Relaxed structures from a DFT study of the asymmetric 61.9° grain boundary (1 -5 5)/(-7 -1 1) (Σ17) in L12 Ni3Si

They can include metastable forms and reference structures, such as a clean host or a free molecule. Learned potentials proposed many of the starting structures, and made any amorphous part.

A form of the boundary (195 Ni and 65 Si atoms), relaxed in r2SCAN:
260
Lattice="4.899 0 0 2.4495 17.493 0.001 2.4495 1.0756 31.875" pbc="T T T"
Ni 3.674 10.427 0.215
Ni 6.124 10.427 0.216
Si 2.45 1.725 0.263
Ni 4.899 1.722 0.288
Ni 4.899 5.162 0.734
Ni 3.675 13.898 0.693
Ni 6.122 13.898 0.693
Si 2.45 5.159 0.765
Si 2.449 8.571 1.226
Ni 3.675 17.304 1.204
Ni 6.124 17.304 1.205
Ni 4.899 8.57 1.26
Ni 4.899 11.995 1.629
Ni 1.225 3.299 1.735
Ni 3.673 3.299 1.735
Si 2.449 12.001 1.655
Si 2.449 15.429 2.138
Ni 1.222 6.659 2.225
Ni 3.678 6.659 2.225
Ni 4.899 15.421 2.171
Ni 2.45 1.388 2.645
Si 4.899 1.375 2.669
Ni 3.667 10.142 2.662
Ni 6.13 10.142 2.663
Ni 3.677 13.515 3.112
Ni 6.121 13.515 3.112
Si 4.899 4.821 3.214
Ni 2.449 4.817 3.26
Ni 2.449 8.213 3.612
Si 4.899 8.218 3.65
Ni 3.684 16.989 3.628
Ni 6.113 16.989 3.629
Si 4.899 11.695 4.041
Ni 1.214 2.901 4.14
Ni 3.685 2.901 4.14
Ni 2.449 11.692 4.14
Ni 2.449 15.108 4.464
Si 4.899 15.104 4.545
Ni 3.674 6.398 4.733
Ni 6.123 6.399 4.732
Si 2.449 0.968 5.038
Ni 4.899 0.92 5.108
Ni 3.67 9.702 5.065
Ni 6.129 9.701 5.066
Si 2.449 4.523 5.643
Ni 4.899 4.501 5.639
Ni 3.675 13.396 5.604
Ni 6.122 13.396 5.604
Ni 3.66 16.389 6.123
Ni 6.138 16.389 6.124
Si 2.449 7.922 6.161
Ni 4.899 7.912 6.234
Ni 4.899 11.375 6.276
Si 2.449 11.338 6.354
Ni 1.207 2.525 6.491
Ni 3.691 2.525 6.491
Ni 2.449 0.644 7.287
Ni 3.676 6.025 7.304
Ni 6.123 6.025 7.303
Si 7.349 14.658 7.346
Si 4.898 0.698 7.406
Ni 3.678 9.676 7.533
Ni 6.119 9.676 7.534
Ni 4.899 14.714 7.531
Ni 2.449 3.939 7.885
Si 4.899 4.015 7.899
Ni 3.668 12.608 7.887
Ni 6.13 12.608 7.887
Ni 2.449 7.846 8.493
Si 4.898 7.842 8.544
Ni 3.652 16.628 8.63
Ni 6.144 16.629 8.632
Ni 1.232 1.96 8.98
Ni 3.666 1.959 8.98
Si 2.45 10.857 9.176
Ni 4.899 10.909 9.185
Ni 3.687 4.308 9.816
Ni 6.112 4.309 9.817
Si 4.899 13.101 9.812
Ni 7.349 13.225 9.802
Ni 3.679 6.652 10.112
Ni 6.117 6.653 10.112
Ni 4.898 15.332 10.148
Ni 3.673 9.12 10.307
Ni 6.126 9.121 10.308
Si 7.348 15.475 10.285
Si 4.898 17.838 10.396
Ni 4.899 0.377 10.494
Ni 2.449 2.62 11.045
Si 4.899 2.721 11.033
Ni 3.666 11.506 11.173
Ni 6.132 11.506 11.172
Si 2.449 5.202 11.623
Ni 4.899 5.217 11.664
Ni 3.68 13.931 11.702
Ni 6.117 13.932 11.702
Si 4.899 7.569 11.954
Ni 2.449 7.665 11.993
Ni 3.686 16.35 12.049
Ni 6.11 16.351 12.048
Ni 4.899 9.843 12.429
Ni 1.214 1.196 12.516
Ni 3.686 1.197 12.516
Si 2.449 9.944 12.498
Ni 3.668 3.609 12.976
Ni 6.129 3.608 12.976
Si 4.899 12.372 13.088
Ni 7.348 12.38 13.088
Ni 3.659 6.059 13.526
Ni 6.139 6.059 13.526
Ni 4.899 14.831 13.582
Si 7.349 14.795 13.583
Ni 3.674 8.426 13.987
Ni 6.123 8.425 13.987
Si 4.899 17.188 14.019
Ni 7.348 17.154 14.008
Ni 2.45 2.065 14.441
Si 4.899 2.07 14.44
Ni 3.685 10.808 14.436
Ni 6.113 10.808 14.436
Si 2.449 4.485 14.925
Ni 4.899 4.479 14.915
Ni 3.679 13.232 15.01
Ni 6.119 13.231 15.011
Ni 2.449 6.921 15.483
Si 4.899 6.904 15.456
Ni 3.672 15.633 15.512
Ni 6.126 15.633 15.512
Ni 1.225 0.539 15.937
Ni 3.674 0.539 15.937
Si 2.45 9.285 15.937
Ni 4.899 9.285 15.937
Ni 3.672 2.938 16.363
Ni 6.126 2.938 16.363
Ni 7.349 11.649 16.392
Si 4.899 11.666 16.419
Ni 3.679 5.339 16.864
Ni 6.119 5.339 16.865
Ni 4.899 14.091 16.96
Si 7.349 14.086 16.95
Ni 3.685 7.763 17.439
Ni 6.113 7.762 17.439
Si 4.899 16.501 17.435
Ni 7.349 16.505 17.434
Ni 2.45 1.417 17.867
Si 4.899 1.382 17.856
Ni 3.675 10.145 17.888
Ni 6.124 10.145 17.888
Ni 4.899 3.74 18.293
Si 2.45 3.776 18.292
Ni 3.659 12.512 18.349
Ni 6.139 12.512 18.349
Ni 2.45 6.191 18.787
Si 4.899 6.199 18.787
Ni 3.669 14.962 18.899
Ni 6.13 14.962 18.899
Si 7.349 8.627 19.377
Ni 4.899 8.727 19.446
Ni 6.112 17.373 19.359
Ni 8.584 17.374 19.359
Ni 3.688 2.219 19.827
Ni 6.112 2.22 19.826
Ni 7.349 10.905 19.882
Si 4.899 11.001 19.921
Ni 3.681 4.638 20.173
Ni 6.118 4.639 20.173
Ni 4.899 13.353 20.211
Si 7.349 13.368 20.252
Ni 3.666 7.064 20.703
Ni 6.133 7.065 20.702
Si 4.899 15.849 20.842
Ni 7.349 15.95 20.83
Ni 4.899 18.194 21.381
Si 4.9 0.732 21.479
Si 2.45 3.096 21.59
Ni 3.672 9.449 21.567
Ni 6.125 9.45 21.567
Ni 4.9 3.238 21.727
Ni 3.681 11.918 21.763
Ni 6.119 11.919 21.763
Ni 2.449 5.345 22.073
Si 4.899 5.469 22.063
Ni 3.686 14.261 22.058
Ni 6.111 14.262 22.059
Ni 4.899 7.661 22.69
Si 7.349 7.713 22.699
Ni 6.132 16.611 22.895
Ni 8.566 16.61 22.895
Ni 3.655 1.941 23.243
Ni 6.146 1.943 23.245
Si 4.9 10.729 23.33
Ni 7.349 10.724 23.382
Ni 3.668 5.962 23.988
Ni 6.13 5.962 23.988
Si 4.899 14.555 23.976
Ni 7.349 14.631 23.99
Ni 4.899 3.856 24.343
Ni 3.679 8.895 24.341
Ni 6.12 8.895 24.342
Si 2.449 3.912 24.529
Si 4.9 17.872 24.469
Ni 3.675 12.545 24.572
Ni 6.122 12.545 24.571
Ni 7.349 17.927 24.588
Ni 6.107 16.046 25.384
Ni 8.591 16.045 25.384
Si 7.349 7.233 25.52
Ni 4.899 7.196 25.599
Ni 4.899 10.658 25.641
Si 7.349 10.648 25.714
Ni 3.66 2.181 25.751
Ni 6.138 2.181 25.752
Si 7.349 14.047 26.231
Ni 4.899 14.069 26.236
Ni 3.676 5.174 26.271
Ni 6.123 5.175 26.271
Ni 3.669 8.869 26.809
Ni 6.128 8.869 26.81
Si 7.349 17.603 26.837
Ni 4.899 17.65 26.767
Ni 3.675 12.172 27.143
Ni 6.124 12.172 27.142
Si 4.899 3.467 27.33
Ni 7.349 3.462 27.411
Ni 7.349 6.878 27.735
Ni 6.113 15.67 27.735
Ni 8.584 15.67 27.735
Si 4.899 6.876 27.834
Ni 3.685 1.581 28.246
Ni 6.114 1.581 28.247
Si 4.899 10.353 28.225
Ni 7.349 10.357 28.263
Ni 7.349 13.753 28.615
Si 4.899 13.749 28.661
Ni 3.678 5.056 28.763
Ni 6.121 5.056 28.763
Ni 3.668 8.428 29.212
Ni 6.131 8.428 29.213
Si 4.899 17.196 29.206
Ni 7.349 17.183 29.23
Ni 6.12 11.912 29.649
Ni 4.899 3.149 29.704
Si 7.349 3.142 29.737
Ni 8.576 11.911 29.65
Ni 6.125 15.271 30.14
Ni 8.573 15.271 30.14
Ni 4.899 6.576 30.246
Si 7.349 6.57 30.22
Ni 4.899 10.001 30.615
Si 7.349 10 30.649
Ni 3.674 1.266 30.67
Ni 6.123 1.266 30.671
Ni 4.899 13.408 31.141
Si 7.349 13.412 31.11
Ni 3.676 4.673 31.182
Ni 6.123 4.673 31.182
Ni 4.899 16.849 31.587
Si 7.349 16.846 31.612
Ni 3.674 8.143 31.659
Ni 6.124 8.143 31.66

A form of the boundary (195 Ni and 65 Si atoms), relaxed in r2SCAN:
260
Lattice="4.899 0 0.0009 2.4495 17.493 -0.0085 2.4407 0.7871 31.9047" pbc="T T T"
Ni 3.674 10.432 0.212
Ni 6.124 10.433 0.213
Si 2.45 1.727 0.271
Ni 4.9 1.723 0.286
Ni 4.898 5.159 0.74
Ni 3.674 13.894 0.696
Ni 6.124 13.893 0.696
Si 2.449 5.159 0.772
Si 2.45 8.57 1.224
Ni 3.675 17.306 1.203
Ni 6.124 17.307 1.203
Ni 4.9 8.57 1.257
Ni 4.898 11.999 1.63
Ni 1.225 3.298 1.739
Ni 3.674 3.297 1.738
Si 2.449 12.001 1.652
Si 2.45 15.428 2.125
Ni 1.219 6.658 2.227
Ni 3.68 6.66 2.229
Ni 4.9 15.421 2.153
Ni 2.448 1.387 2.65
Si 4.899 1.375 2.67
Ni 3.665 10.145 2.653
Ni 6.133 10.146 2.654
Ni 3.681 13.511 3.134
Ni 6.117 13.51 3.133
Si 4.899 4.819 3.225
Ni 2.45 4.818 3.259
Ni 2.448 8.21 3.609
Ni 3.686 16.983 3.627
Ni 6.111 16.985 3.627
Si 4.899 8.218 3.656
Si 4.9 11.699 4.025
Ni 3.682 2.903 4.149
Ni 1.217 2.904 4.15
Ni 2.452 11.706 4.156
Ni 2.447 15.104 4.441
Si 4.899 15.092 4.487
Ni 3.672 6.393 4.738
Ni 6.124 6.392 4.737
Si 2.45 0.959 5.028
Ni 3.668 9.713 5.041
Ni 6.131 9.716 5.043
Ni 4.9 0.918 5.098
Si 2.448 4.506 5.648
Ni 4.897 4.494 5.656
Ni 3.666 13.493 5.721
Ni 6.13 13.488 5.718
Ni 3.661 16.309 6.121
Ni 6.135 16.313 6.121
Si 2.449 7.936 6.161
Ni 4.901 7.915 6.228
Ni 4.896 11.398 6.232
Si 2.45 11.398 6.36
Ni 1.2 2.506 6.506
Ni 3.697 2.504 6.506
Ni 2.446 0.608 7.251
Ni 3.673 6.031 7.303
Ni 6.124 6.029 7.302
Si 4.897 0.599 7.368
Ni 3.676 9.685 7.477
Ni 6.12 9.688 7.478
Si 4.898 14.759 7.478
Ni 7.345 14.647 7.828
Ni 2.45 3.933 7.896
Si 4.898 4.019 7.918
Ni 3.702 12.51 7.957
Ni 6.098 12.504 7.955
Ni 2.447 7.855 8.512
Si 4.897 7.841 8.555
Ni 3.675 16.628 8.667
Ni 6.118 16.63 8.667
Ni 1.23 1.844 8.971
Ni 3.664 1.842 8.971
Si 2.449 10.686 9.218
Ni 4.896 10.704 9.244
Ni 3.687 4.149 9.855
Ni 6.111 4.15 9.855
Ni 7.346 13.007 9.864
Si 4.898 12.82 9.959
Ni 4.897 15.06 10.02
Ni 3.673 6.519 10.053
Ni 6.119 6.521 10.053
Si 7.346 15.299 10.18
Ni 3.67 8.959 10.403
Ni 6.125 8.96 10.402
Si 4.897 17.71 10.428
Ni 4.897 0.288 10.515
Ni 2.448 2.449 11.053
Si 4.898 2.575 11.062
Ni 6.14 11.32 11.249
Ni 3.655 11.32 11.25
Si 2.448 5.077 11.623
Ni 4.898 5.111 11.666
Ni 3.676 13.788 11.727
Ni 6.118 13.788 11.728
Si 4.897 7.416 11.958
Ni 2.448 7.458 12.01
Ni 3.685 16.195 11.964
Ni 6.109 16.195 11.964
Ni 1.215 1.035 12.543
Ni 3.682 1.035 12.543
Ni 4.898 9.685 12.491
Si 2.448 9.75 12.554
Ni 3.668 3.463 12.964
Ni 6.128 3.463 12.964
Si 4.897 12.238 13.12
Ni 7.347 12.246 13.13
Ni 3.659 5.893 13.553
Ni 6.136 5.892 13.553
Si 7.347 14.648 13.596
Ni 4.897 14.717 13.585
Ni 3.671 8.258 14.012
Ni 6.124 8.258 14.012
Si 4.897 17.036 14.01
Ni 7.347 16.974 13.992
Ni 2.448 1.924 14.453
Si 4.898 1.913 14.45
Ni 3.684 10.66 14.461
Ni 6.112 10.66 14.461
Si 2.448 4.319 14.936
Ni 4.898 4.302 14.921
Ni 3.682 13.096 15.033
Ni 6.113 13.096 15.032
Si 4.898 6.737 15.474
Ni 2.448 6.756 15.503
Ni 3.671 15.491 15.524
Ni 6.124 15.491 15.523
Ni 3.673 17.878 15.944
Ni 6.122 17.878 15.944
Si 2.448 9.132 15.952
Ni 4.898 9.132 15.952
Ni 3.672 2.773 16.381
Ni 6.124 2.773 16.381
Si 4.898 11.526 16.431
Ni 7.347 11.508 16.401
Ni 3.683 5.168 16.872
Ni 6.113 5.168 16.872
Si 7.347 13.945 16.968
Ni 4.898 13.962 16.983
Ni 3.684 7.604 17.444
Ni 6.112 7.604 17.444
Ni 7.347 16.34 17.452
Si 4.898 16.351 17.454
Si 4.898 1.227 17.894
Ni 2.448 1.29 17.913
Ni 3.672 10.006 17.892
Ni 6.124 10.006 17.893
Ni 4.898 3.547 18.319
Si 2.448 3.616 18.308
Ni 3.659 12.371 18.351
Ni 6.136 12.371 18.351
Ni 2.449 6.018 18.775
Si 4.898 6.026 18.785
Ni 3.668 14.801 18.94
Ni 6.128 14.801 18.941
Si 7.347 8.514 19.35
Ni 4.897 8.579 19.414
Ni 6.114 17.229 19.361
Ni 8.58 17.229 19.361
Ni 3.687 2.069 19.94
Ni 6.11 2.069 19.94
Si 4.898 10.848 19.947
Ni 7.348 10.805 19.895
Ni 3.677 4.476 20.177
Ni 6.12 4.476 20.178
Ni 4.897 13.153 20.239
Si 7.347 13.187 20.282
Ni 3.655 6.944 20.655
Ni 6.14 6.944 20.655
Si 4.897 15.688 20.843
Ni 7.347 15.815 20.852
Ni 4.898 17.975 21.389
Si 4.899 0.554 21.477
Ni 3.67 9.304 21.502
Ni 6.126 9.305 21.502
Si 2.449 2.964 21.725
Ni 4.899 3.204 21.885
Si 4.897 5.443 21.946
Ni 3.677 11.743 21.851
Ni 6.122 11.745 21.852
Ni 2.449 5.257 22.041
Ni 3.684 14.113 22.05
Ni 6.108 14.115 22.049
Ni 4.899 7.56 22.661
Si 7.347 7.578 22.687
Ni 6.131 16.421 22.934
Ni 8.565 16.42 22.934
Ni 3.677 1.634 23.237
Ni 6.121 1.635 23.237
Si 4.898 10.423 23.35
Ni 7.348 10.409 23.393
Ni 3.698 5.76 23.95
Ni 6.094 5.754 23.948
Si 4.897 14.245 23.987
Ni 7.345 14.331 24.008
Ni 2.45 3.617 24.077
Si 4.897 3.505 24.427
Ni 3.676 8.576 24.427
Ni 6.12 8.579 24.428
Si 4.898 17.665 24.536
Ni 3.672 12.235 24.603
Ni 6.122 12.232 24.602
Ni 7.349 17.655 24.653
Ni 6.099 15.76 25.399
Ni 8.595 15.757 25.399
Si 7.345 6.866 25.545
Ni 4.9 6.866 25.673
Ni 4.895 10.349 25.677
Si 7.346 10.328 25.743
Ni 3.66 1.951 25.784
Ni 6.134 1.954 25.784
Ni 3.665 4.776 26.186
Ni 6.129 4.771 26.184
Ni 4.899 13.769 26.249
Si 7.347 13.757 26.257
Ni 4.895 17.346 26.807
Ni 3.665 8.548 26.862
Ni 6.128 8.551 26.863
Si 7.346 17.304 26.877
Ni 3.672 11.872 27.168
Ni 6.123 11.87 27.167
Si 4.897 3.172 27.418
Ni 2.449 3.159 27.463
Ni 7.344 6.558 27.748
Ni 6.113 15.361 27.755
Ni 8.579 15.36 27.755
Si 4.895 6.565 27.88
Si 4.896 10.046 28.248
Ni 3.685 1.279 28.277
Ni 6.109 1.281 28.278
Ni 7.348 10.053 28.296
Ni 7.345 13.446 28.646
Si 4.896 13.445 28.68
Ni 3.678 4.754 28.771
Ni 6.114 4.753 28.771
Si 4.897 16.889 29.235
Ni 3.662 8.117 29.251
Ni 6.13 8.119 29.251
Ni 7.347 16.876 29.255
Ni 6.116 11.604 29.676
Ni 8.576 11.605 29.677
Ni 4.896 2.843 29.752
Si 7.346 2.835 29.779
Ni 6.122 14.967 30.167
Ni 8.571 14.966 30.166
Ni 4.897 6.265 30.275
Si 7.346 6.263 30.252
Ni 4.896 9.694 30.648
Ni 3.671 0.957 30.701
Ni 6.121 0.957 30.702
Si 7.346 9.694 30.68
Si 7.346 13.105 31.133
Ni 3.671 4.371 31.209
Ni 6.122 4.37 31.208
Ni 4.897 13.105 31.165
Ni 4.896 16.54 31.619
Si 7.346 16.537 31.633
Ni 3.671 7.831 31.692
Ni 6.121 7.832 31.693

A form of the boundary (186 Ni and 62 Si atoms), relaxed in r2SCAN:
248
Lattice="4.899 0 0.0003 2.4495 17.493 0.0004 2.448 5.2708 30.4125" pbc="T T T"
Ni 3.674 10.458 0.155
Si 6.124 10.451 0.184
Ni 2.447 1.744 0.273
Ni 4.901 1.744 0.274
Si 6.124 13.875 0.649
Ni 3.674 13.873 0.677
Ni 2.454 5.125 0.803
Ni 4.896 5.125 0.803
Ni 2.448 8.623 1.23
Ni 4.9 8.623 1.231
Ni 3.674 17.323 1.179
Si 6.124 17.316 1.196
Ni 2.451 11.96 1.633
Ni 4.899 11.96 1.632
Ni 1.225 3.27 1.799
Si 3.674 3.27 1.778
Ni 1.225 6.69 2.188
Si 3.674 6.689 2.227
Ni 2.46 15.433 2.156
Ni 4.889 15.433 2.156
Si 3.674 10.188 2.63
Ni 2.458 1.352 2.674
Ni 4.891 1.351 2.674
Ni 6.124 10.149 2.714
Si 3.674 13.552 3.015
Ni 6.123 13.559 2.982
Ni 2.447 4.848 3.29
Ni 4.901 4.849 3.289
Ni 2.447 8.183 3.641
Ni 4.903 8.182 3.642
Si 3.674 16.881 3.566
Ni 6.124 16.87 3.62
Ni 2.446 11.881 4.134
Ni 4.901 11.879 4.133
Ni 3.674 2.949 4.195
Si 1.225 2.96 4.167
Si 1.225 6.364 4.682
Ni 2.443 14.802 4.668
Ni 4.904 14.802 4.668
Ni 3.674 6.374 4.791
Ni 3.674 9.842 4.868
Ni 2.464 0.966 5.019
Ni 4.884 0.966 5.019
Si 6.123 9.838 4.972
Ni 4.889 4.457 5.85
Ni 3.674 16.609 5.82
Ni 2.46 4.457 5.851
Si 3.674 13.155 5.914
Si 6.124 16.587 5.879
Ni 2.465 8.123 6.11
Ni 4.882 8.123 6.111
Ni 6.124 13.231 6.265
Ni 1.224 2.412 6.405
Ni 2.453 11.15 6.439
Ni 4.894 11.151 6.438
Si 3.674 2.369 6.46
Ni 6.123 6.277 6.982
Si 3.674 6.283 7.1
Ni 4.882 15.174 7.231
Ni 7.366 15.173 7.232
Ni 4.899 17.88 7.518
Ni 7.348 17.88 7.518
Si 3.674 9.431 7.658
Ni 6.123 9.396 7.699
Ni 2.455 2.773 8.337
Ni 4.894 2.773 8.338
Ni 3.674 11.798 8.344
Si 6.124 11.629 8.35
Ni 2.447 5.129 8.643
Ni 4.901 5.129 8.643
Ni 2.452 7.628 8.822
Ni 4.896 7.629 8.822
Ni 6.124 13.856 8.751
Si 3.675 14.01 8.887
Si 6.124 16.311 9.027
Ni 3.674 16.373 9.099
Ni 6.124 18.595 9.576
Si 3.675 18.697 9.584
Ni 2.463 10.026 9.662
Ni 4.885 10.026 9.662
Si 3.674 3.682 10.141
Ni 1.225 3.693 10.162
Ni 2.445 12.427 10.271
Ni 4.903 12.427 10.27
Ni 3.674 6.142 10.493
Si 6.124 6.096 10.452
Ni 4.912 14.849 10.657
Ni 7.336 14.849 10.656
Si 3.674 8.441 10.978
Ni 6.124 8.384 10.959
Ni 4.892 17.196 11.098
Ni 7.355 17.197 11.098
Ni 2.458 2.103 11.513
Ni 4.891 2.103 11.513
Ni 3.674 10.85 11.617
Si 6.124 10.856 11.62
Ni 2.459 4.539 12.025
Ni 4.89 4.54 12.025
Si 3.674 13.3 12.145
Ni 6.124 13.323 12.149
Ni 2.451 6.913 12.471
Ni 4.898 6.913 12.471
Ni 3.674 15.677 12.588
Si 6.124 15.699 12.608
Ni 2.443 9.295 12.973
Ni 4.906 9.295 12.973
Si 3.674 18.077 13.024
Ni 6.124 18.092 13.029
Ni 1.225 2.967 13.47
Si 3.675 2.983 13.482
Ni 2.447 11.728 13.542
Ni 4.902 11.728 13.543
Ni 3.675 5.375 13.967
Si 6.124 5.37 13.956
Ni 4.895 14.145 14.066
Ni 7.353 14.145 14.066
Ni 6.124 7.743 14.421
Si 3.675 7.753 14.421
Ni 4.898 16.549 14.51
Ni 7.35 16.549 14.51
Ni 3.674 10.159 14.924
Si 6.124 10.164 14.927
Ni 4.897 18.938 14.979
Ni 7.351 18.938 14.979
Ni 2.448 3.826 15.433
Ni 4.902 3.826 15.433
Si 3.675 12.6 15.486
Ni 6.124 12.605 15.489
Ni 2.449 6.215 15.903
Ni 4.901 6.215 15.903
Ni 3.674 15.021 15.991
Si 6.124 15.011 15.991
Ni 2.446 8.62 16.346
Ni 4.903 8.62 16.346
Ni 6.124 17.389 16.446
Si 3.674 17.395 16.456
Ni 4.897 11.036 16.87
Ni 7.352 11.036 16.87
Si 6.124 19.781 16.931
Ni 8.574 19.797 16.942
Ni 3.675 4.672 17.383
Si 6.124 4.687 17.388
Ni 4.892 13.469 17.439
Ni 7.356 13.469 17.44
Si 3.675 7.065 17.804
Ni 6.124 7.087 17.824
Ni 4.901 15.851 17.941
Ni 7.348 15.851 17.941
Ni 3.675 9.441 18.263
Si 6.124 9.465 18.267
Ni 4.908 18.224 18.388
Ni 7.34 18.225 18.388
Si 3.675 11.908 18.793
Ni 6.124 11.914 18.795
Ni 4.908 20.661 18.899
Ni 7.341 20.661 18.899
Ni 2.443 5.568 19.314
Ni 4.906 5.568 19.314
Si 6.124 14.323 19.434
Ni 3.675 14.38 19.453
Ni 2.463 7.915 19.756
Ni 4.887 7.915 19.755
Ni 6.125 16.622 19.919
Si 3.675 16.668 19.961
Ni 4.896 10.337 20.142
Ni 7.353 10.337 20.142
Ni 8.574 19.071 20.25
Si 6.124 19.082 20.271
Ni 4.914 12.738 20.75
Ni 7.335 12.738 20.75
Si 6.124 4.067 20.829
Ni 3.675 4.169 20.836
Ni 6.124 6.391 21.314
Si 3.675 6.453 21.386
Si 6.124 8.754 21.526
Ni 4.903 15.136 21.59
Ni 7.347 15.136 21.591
Ni 3.675 8.908 21.662
Ni 4.898 17.635 21.769
Ni 7.352 17.635 21.77
Ni 6.125 10.966 22.069
Si 3.675 11.136 22.062
Ni 4.905 19.991 22.074
Ni 7.343 19.991 22.075
Ni 3.675 13.368 22.714
Si 6.125 13.333 22.754
Ni 2.451 4.884 22.894
Ni 4.9 4.884 22.895
Ni 2.432 7.591 23.181
Ni 4.917 7.59 23.181
Si 6.125 16.481 23.313
Ni 3.675 16.487 23.43
Ni 4.904 11.614 23.974
Ni 7.345 11.614 23.974
Si 6.124 20.395 23.953
Ni 8.574 20.352 24.008
Ni 3.675 9.533 24.147
Ni 4.916 14.641 24.302
Ni 7.334 14.641 24.302
Si 3.675 6.177 24.533
Si 6.125 9.61 24.498
Ni 6.125 6.155 24.593
Ni 4.91 18.307 24.562
Ni 7.338 18.307 24.561
Si 3.675 12.926 25.44
Ni 4.915 21.798 25.393
Ni 7.335 21.798 25.393
Ni 6.125 12.922 25.545
Ni 6.125 16.39 25.621
Ni 4.894 7.962 25.745
Ni 7.356 7.962 25.745
Si 8.574 16.4 25.73
Ni 6.124 19.815 26.218
Si 8.574 19.805 26.245
Ni 4.897 10.885 26.279
Ni 7.352 10.884 26.278
Ni 3.675 5.894 26.792
Si 6.124 5.883 26.846
Ni 4.896 14.582 26.77
Ni 7.352 14.581 26.771
Ni 4.898 17.916 27.123
Ni 7.351 17.916 27.123
Ni 3.675 9.205 27.43
Si 6.125 9.212 27.397
Ni 3.675 12.615 27.698
Ni 4.907 21.413 27.738
Ni 7.341 21.413 27.738
Si 6.125 12.576 27.782
Si 6.124 16.075 28.185
Ni 8.574 16.074 28.224
Ni 4.91 7.331 28.256
Ni 7.339 7.332 28.256
Si 6.124 19.495 28.634
Ni 8.574 19.494 28.613
Ni 4.9 10.804 28.78
Ni 7.348 10.804 28.779
Si 3.675 5.448 29.216
Ni 6.124 5.441 29.233
Ni 4.899 14.142 29.181
Ni 7.35 14.141 29.182
Ni 4.903 17.639 29.61
Ni 7.345 17.639 29.609
Ni 6.125 8.891 29.735
Si 3.675 8.889 29.763
Ni 4.898 21.02 30.139
Ni 7.351 21.02 30.139
Si 3.675 12.313 30.228
Ni 6.124 12.306 30.257
